Relaxed structures: R-3m NaLuS2(10-14) on I-4 Cu2ZnSnS4(001)

2 cells of NaLuS2(10-14) on 2 of Cu2ZnSnS4(001), with [20-2-1] along [110]; the film is strained by −1.3% and −3.6% in the plane and +1.4% along its normal. The learned potential PET-MAD placed the film on the substrate, for up to three pairs of terminations. DFT then relaxed up to 6 Å on each side of the interface, with the rest of the substrate held and the rest of the film rigid, and the same atoms of each slab alone.

The interface (20 Cu, 14 Lu, 14 Na, 68 S, 10 Sn and 10 Zn atoms), relaxed in r2SCAN+rVV10:
136
Lattice="5.3958 5.3958 0 -5.3958 5.3958 0 0 0 60.48" pbc="T T F"
Sn -2.011 4.812 7.646
Cu -0.123 2.827 8.565
S 1.45 4.235 8.764
S 3.944 6.588 8.765
S -1.204 6.821 8.847
S -4.053 4.078 8.866
Zn 2.673 2.724 9.936
Cu 0.039 0.102 10.037
Zn 2.616 7.963 10.021
Cu -0.026 5.345 10.098
S 4.023 4.155 11.382
S -3.949 6.685 11.436
S -1.45 4.073 11.452
S 1.371 6.588 11.471
Sn 0.007 2.693 12.778
Cu -2.689 5.389 12.82
Cu 2.738 5.356 12.814
Sn -0.009 8.102 12.762
S -3.968 4.091 14.212
S 1.427 4.091 14.212
S -1.427 6.701 14.212
S 3.968 6.701 14.212
Zn 0 0 15.512
Cu -2.698 2.698 15.512
Cu 2.698 2.698 15.512
Zn 0 5.396 15.512
S 1.305 1.427 16.812
S -1.305 3.968 16.812
S 1.305 6.823 16.812
S -1.305 9.364 16.812
Cu 0 2.698 18.204
Sn -2.698 5.396 18.204
Sn 2.698 5.396 18.204
Cu 0 8.094 18.204
S -1.27 1.393 19.596
S 1.27 4.003 19.596
S -1.27 6.789 19.596
S 1.27 9.399 19.596
Cu 0 0 20.896
Zn -2.698 2.698 20.896
Zn 2.698 2.698 20.896
Cu 0 5.396 20.896
S -1.393 4.125 22.196
S 4.003 4.125 22.196
S -4.003 6.666 22.196
S 1.393 6.666 22.196
Sn 0 2.698 23.589
Cu -2.698 5.396 23.589
Cu 2.698 5.396 23.589
Sn 0 8.094 23.589
S -3.968 4.091 24.981
S 1.427 4.091 24.981
S -1.427 6.701 24.981
S 3.968 6.701 24.981
Zn 0 0 26.281
Cu -2.698 2.698 26.281
Cu 2.698 2.698 26.281
Zn 0 5.396 26.281
S 1.305 1.427 27.581
S -1.305 3.968 27.581
S 1.305 6.823 27.581
S -1.305 9.364 27.581
Cu 0.018 2.713 28.956
Sn 2.668 5.359 28.972
Sn -2.625 5.472 28.992
Cu -0.122 7.966 28.961
S 1.145 9.466 30.162
S -1.361 1.475 30.291
S 1.301 3.945 30.383
S -1.226 6.756 30.542
Cu 0.012 0.052 31.544
Zn 2.439 8.289 31.552
Cu 0.143 5.33 31.818
Zn 2.705 2.788 31.864
S -1.323 3.88 32.922
S -4.023 6.656 33.03
S 1.564 6.7 33.036
S -1.174 9.449 33.082
Sn -1.258 1.311 33.381
Cu -3.173 4.75 33.796
S -1.268 1.277 35.833
S -3.969 3.986 35.782
Lu 1.416 6.755 35.799
Lu -1.21 9.366 35.794
Na -1.177 4.052 35.906
Na -3.898 6.779 35.919
S 1.561 4.131 35.955
S -1.167 6.781 35.959
S 1.509 6.771 38.49
S -1.188 9.461 38.494
Na -3.828 4.131 38.63
Lu 1.575 4.136 38.628
Lu -1.129 6.826 38.652
Na -1.139 1.419 38.754
S -1.069 4.183 38.774
S -3.773 6.888 38.774
S 1.588 4.142 41.332
S -1.11 6.84 41.332
Lu -1.058 4.203 41.45
Lu -3.756 6.901 41.45
Na 1.639 6.9 41.45
Na -1.059 9.598 41.45
S -1.007 1.566 41.568
S -3.705 4.264 41.568
S -1.047 4.205 44.134
S -3.745 6.903 44.134
Lu -0.996 1.568 44.253
Lu -3.693 4.266 44.253
Na 1.702 4.265 44.253
Na -0.996 6.963 44.253
S 1.754 7.024 44.371
S -0.944 9.722 44.371
S -0.984 1.57 46.937
S -3.682 4.268 46.937
Na -0.933 4.328 47.055
Na -3.631 7.026 47.055
Lu 1.765 7.026 47.055
Lu -0.932 9.724 47.055
S 1.817 4.389 47.173
S -0.881 7.087 47.173
S 1.778 7.044 49.746
S -0.92 9.742 49.746
Na -0.883 1.685 49.893
Na -3.581 4.383 49.893
S -0.824 4.441 49.896
Lu 1.844 4.411 49.866
S -3.521 7.139 49.896
Lu -0.854 7.109 49.866
Lu -0.886 4.379 52.477
S 1.787 4.354 52.546
Lu -3.584 7.077 52.477
S -0.911 7.052 52.546
Na 1.893 7.158 52.686
Na -0.805 9.856 52.686
S -0.739 1.827 52.854
S -3.437 4.525 52.854

The strained slab of R-3m NaLuS2(10-14) alone (14 Lu, 14 Na and 28 S atoms), relaxed in r2SCAN+rVV10:
56
Lattice="5.3958 5.3958 0 -5.3958 5.3958 0 0 0 30.24" pbc="T T F"
S -1.257 1.303 6.529
S -3.954 4.001 6.531
Na -1.185 4.073 6.662
Na -3.884 6.771 6.661
S 1.624 4.184 6.82
S -1.074 6.882 6.82
Lu 1.588 6.846 6.898
Lu -1.11 9.543 6.898
Na -1.105 1.456 9.47
Lu 1.563 4.123 9.506
Na -3.803 4.153 9.474
Lu -1.135 6.821 9.506
S 1.525 6.783 9.472
S -1.173 9.481 9.472
S -1.061 4.198 9.629
S -3.759 6.896 9.629
S 1.588 4.143 12.199
S -1.11 6.841 12.199
Lu -1.059 4.204 12.317
Lu -3.757 6.902 12.317
Na 1.639 6.902 12.317
Na -1.059 9.6 12.317
S -1.007 1.567 12.435
S -3.705 4.265 12.435
S -1.047 4.206 15.001
S -3.745 6.904 15.001
Lu -0.996 1.569 15.12
Lu -3.694 4.267 15.12
Na 1.702 4.267 15.12
Na -0.996 6.965 15.12
S 1.754 7.026 15.238
S -0.944 9.724 15.238
S -0.985 1.571 17.804
S -3.682 4.269 17.804
Na -0.933 4.33 17.923
Na -3.631 7.028 17.923
Lu 1.765 7.028 17.923
Lu -0.933 9.726 17.923
S 1.817 4.391 18.041
S -0.881 7.089 18.041
S 1.778 7.046 20.614
S -0.92 9.744 20.614
Lu 1.844 4.413 20.733
Lu -0.854 7.111 20.733
Na -0.883 1.686 20.76
Na -3.581 4.384 20.76
S -0.824 4.443 20.763
S -3.522 7.141 20.763
Lu -0.886 4.38 23.344
Lu -3.584 7.078 23.344
S 1.787 4.356 23.413
S -0.911 7.054 23.413
Na 1.893 7.16 23.554
Na -0.805 9.858 23.554
S -0.739 1.828 23.722
S -3.437 4.526 23.722

The interface (20 Cu, 14 Lu, 14 Na, 68 S, 10 Sn and 10 Zn atoms), relaxed in r2SCAN+rVV10:
136
Lattice="5.3958 5.3958 0 -5.3958 5.3958 0 0 0 60.48" pbc="T T F"
Cu 2.668 2.717 7.802
Zn 0.033 10.752 7.974
S -1.291 3.991 8.362
S 1.276 6.786 8.357
S 1.306 1.464 8.757
S -1.312 9.31 8.753
Sn -2.445 5.202 9.949
Sn 2.458 5.595 9.94
Cu -0.228 2.874 9.974
Cu 0.237 7.917 9.971
S -1.304 1.371 11.345
S 1.247 4.002 11.343
S -1.238 6.794 11.349
S 1.303 9.428 11.341
Zn 2.698 2.699 12.623
Cu 5.391 5.397 12.635
Zn -2.701 2.701 12.652
Cu 0.001 5.392 12.666
S -1.393 4.125 13.942
S 4.003 4.125 13.942
S -4.003 6.666 13.942
S 1.393 6.666 13.942
Sn 0 2.698 15.334
Cu -2.698 5.396 15.334
Cu 2.698 5.396 15.334
Sn 0 8.094 15.334
S -3.968 4.091 16.727
S 1.427 4.091 16.727
S -1.427 6.701 16.727
S 3.968 6.701 16.727
Zn 0 0 18.027
Cu -2.698 2.698 18.027
Cu 2.698 2.698 18.027
Zn 0 5.396 18.027
S 1.305 1.427 19.326
S -1.305 3.968 19.326
S 1.305 6.823 19.326
S -1.305 9.364 19.326
Cu 0 2.698 20.719
Sn -2.698 5.396 20.719
Sn 2.698 5.396 20.719
Cu 0 8.094 20.719
S -1.27 1.393 22.111
S 1.27 4.003 22.111
S -1.27 6.789 22.111
S 1.27 9.399 22.111
Cu 0 0 23.411
Zn -2.698 2.698 23.411
Zn 2.698 2.698 23.411
Cu 0 5.396 23.411
S -1.393 4.125 24.711
S 4.003 4.125 24.711
S -4.003 6.666 24.711
S 1.393 6.666 24.711
Sn 0 2.698 26.103
Cu -2.698 5.396 26.103
Cu 2.698 5.396 26.103
Sn 0 8.094 26.103
S -3.968 4.091 27.496
S 1.427 4.091 27.496
S -1.427 6.701 27.496
S 3.968 6.701 27.496
Zn 0.011 0.018 28.787
Zn -0.008 5.387 28.811
Cu -2.7 8.089 28.785
Cu 2.683 8.082 28.796
S -1.238 9.299 30.049
S 1.246 1.496 30.088
S -1.368 3.995 30.1
S 1.371 6.755 30.12
Cu -0.037 2.803 31.523
Sn 2.767 5.263 31.484
Sn -2.734 5.485 31.484
Cu 0.098 8.043 31.515
S -1.309 6.833 32.839
S 1.04 9.668 32.846
S -1.363 1.472 32.862
S 1.467 3.824 32.929
Cu -0.354 4.937 33.491
Zn 2.044 7.794 33.492
S -1.192 4.118 35.489
S 1.499 6.881 35.531
Lu -1.22 1.488 35.709
Lu 1.456 4.182 35.676
Na -1.299 6.918 35.667
S 1.372 1.585 35.837
Na -3.959 4.291 35.775
S 4.072 4.278 35.828
S -1.287 1.553 38.362
Na -1.335 4.311 38.448
S 1.413 4.262 38.351
Lu 1.358 1.617 38.496
Lu 4.054 4.303 38.484
Na 1.359 7.016 38.49
S -4.092 4.369 38.622
S -1.396 7.06 38.612
S 1.344 1.62 41.174
S 4.042 4.318 41.174
Na -1.405 1.681 41.292
Lu -4.103 4.379 41.292
Na 1.293 4.379 41.292
Lu -1.406 7.077 41.292
S -1.457 4.44 41.41
S 1.241 7.138 41.41
S -4.115 4.381 43.976
S -1.417 7.079 43.976
Na 1.23 1.744 44.095
Lu -1.468 4.442 44.095
Na 3.928 4.442 44.095
Lu 1.229 7.14 44.095
S -1.52 1.805 44.213
S 1.178 4.503 44.213
S -1.48 4.444 46.779
S 1.218 7.142 46.779
Lu -1.531 1.807 46.897
Na -4.229 4.505 46.897
Lu 1.167 4.505 46.897
Na -1.531 7.202 46.897
S 1.115 1.868 47.016
S 3.813 4.566 47.016
S -1.544 1.825 49.589
S 1.154 4.523 49.589
Lu 1.088 1.89 49.708
S -4.338 4.618 49.738
Na -1.581 4.559 49.735
Lu 3.786 4.588 49.708
S -1.64 7.316 49.738
Na 1.117 7.257 49.735
Lu -4.276 4.555 52.319
Lu -1.578 7.253 52.319
S 1.145 1.833 52.388
S 3.842 4.531 52.388
Na -1.659 1.939 52.529
Na 1.039 4.637 52.529
S -1.725 4.701 52.697
S 0.973 7.399 52.697
